Relaxed structures from a DFT study of TiCl4 adsorbed on AlN(0001), with three F for every four top Al atoms

They can include metastable forms and reference structures, such as a clean host or a free molecule. Learned potentials proposed many of the starting structures, and made any amorphous part.

A slab (Al48F9H9N48), relaxed in r2SCAN+rVV10 with the first 57 atoms held:
114
Lattice="10.7517 0 0 -5.3759 9.3113 0 0 0 28" pbc="T T F"
H 1.787 0.009 5
H -0.885 1.552 5
H 1.787 3.095 5
H 7.163 3.113 5
H 4.49 4.655 5
H 1.787 6.216 5
H 7.163 6.198 5
H -0.885 7.759 5
H 1.787 9.302 5
N 7.169 0.002 6.022
N 4.48 1.552 6.022
N 9.854 1.552 6.023
N 1.793 3.105 6.023
N 7.169 3.102 6.022
N -0.896 4.656 6.022
N 4.478 4.656 6.023
N -3.583 6.209 6.022
N 1.793 6.206 6.023
N -0.898 7.759 6.023
N 4.48 7.759 6.022
N -3.583 9.309 6.023
Al 3.621 0.064 6.586
Al 0.896 1.552 6.617
Al 6.199 1.552 6.586
Al 3.621 3.04 6.586
Al -1.755 3.167 6.586
Al 0.823 4.655 6.586
Al 6.272 4.656 6.617
Al -1.755 6.144 6.586
Al 3.621 6.271 6.586
Al 0.896 7.759 6.617
Al 6.199 7.759 6.586
Al 3.621 9.248 6.586
N 3.584 0 8.481
N 8.96 0 8.481
N 0.896 1.552 8.481
N 6.272 1.552 8.481
N -1.792 3.104 8.481
N 3.584 3.104 8.481
N 0.896 4.656 8.481
N 6.272 4.656 8.481
N -1.792 6.207 8.481
N 3.584 6.207 8.481
N -4.48 7.759 8.481
N 0.896 7.759 8.481
Al 1.792 0 9.069
Al 7.168 0 9.069
Al -0.896 1.552 9.069
Al 4.48 1.552 9.069
Al 1.792 3.104 9.069
Al 7.168 3.104 9.069
Al -0.896 4.656 9.069
Al 4.48 4.656 9.069
Al -3.584 6.207 9.069
Al 1.792 6.207 9.069
Al -0.896 7.759 9.069
Al 4.48 7.759 9.069
N 1.775 0.007 10.944
N 4.499 1.574 10.909
N 7.181 3.117 10.926
N -3.566 6.219 10.941
N -0.902 7.769 10.939
N 1.793 9.277 10.944
N -0.901 1.559 10.978
N 1.787 3.079 10.975
N -0.896 4.665 10.98
N 4.476 4.656 10.962
N 1.782 6.194 10.964
N 4.478 7.753 10.953
Al 3.588 0.037 11.502
Al 6.291 1.553 11.476
Al 6.295 4.673 11.516
Al 0.885 1.534 11.631
Al -1.8 3.12 11.611
Al 3.585 3.079 11.568
Al 0.895 4.634 11.612
Al -1.782 6.233 11.62
Al 3.571 6.214 11.57
Al 0.864 7.731 11.572
Al 6.274 7.754 11.566
Al 3.588 9.303 11.564
N 3.595 0.161 13.318
N 6.357 1.532 13.312
N 6.291 4.689 13.37
N 6.266 7.749 13.437
N 3.633 3.077 13.47
N 8.896 3.138 13.514
N 0.91 4.603 13.501
N 3.58 6.186 13.479
N -1.768 6.295 13.518
N 0.832 7.727 13.469
N 3.548 9.276 13.456
N 0.866 1.487 13.558
Al 4.521 4.639 13.833
Al 1.743 9.274 13.84
Al 7.06 3.116 14.016
Al -3.499 9.232 14.01
Al 9.783 1.547 14.131
Al 4.65 1.554 14.098
Al 1.82 3.046 14.125
Al -0.903 4.693 14.129
Al -3.57 6.229 14.117
Al 1.762 6.183 14.107
Al 4.49 7.753 14.093
Al -0.998 7.969 14.142
F 5.216 0.146 15.253
F 5.729 2.887 15.276
F -2.581 8.296 15.313
F 2.13 2.796 15.745
F 6.941 5.799 15.707
F 4.569 7.813 15.741
F 9.42 1.515 15.751
F -0.887 4.724 15.781
F 1.789 6.358 15.753
